Relaxed surfaces of BeAs2Si3 (Cmc21)

Miller indices refer to the conventional cell with roughly a = 3.8 Å, b = 19.6 Å, c = 6.3 Å. A slab's termination, or an adsorbate's site, needn't be the most stable one. Unless it was free, the lattice is the bulk crystal's, which may come from another functional.

A (010) slab (8 As, 4 Be and 12 Si atoms), relaxed in r2SCAN:
24
Lattice="3.7839 0 0 0 6.2595 0 0 0 31.5057" pbc="T T F"
As 0 3.949 6.854
Be 0 6.041 7.508
As 1.892 0.79 7.984
Si 1.892 3.188 8.077
Si 1.892 0.039 10.261
Si 1.892 3.938 10.297
Si 0 0.827 11.386
Si 0 3.187 11.438
Si 0 6.253 13.582
As 0 3.882 13.699
As 1.892 0.863 14.744
Be 1.892 3.149 14.652
As 1.892 3.993 16.762
Be 1.892 0.019 16.854
As 0 0.753 17.807
Si 0 3.123 17.924
Si 0 0.057 20.067
Si 0 3.957 20.12
Si 1.892 0.809 21.208
Si 1.892 3.168 21.244
Si 1.892 0.058 23.429
As 1.892 3.92 23.521
Be 0 2.911 23.998
As 0 0.819 24.651
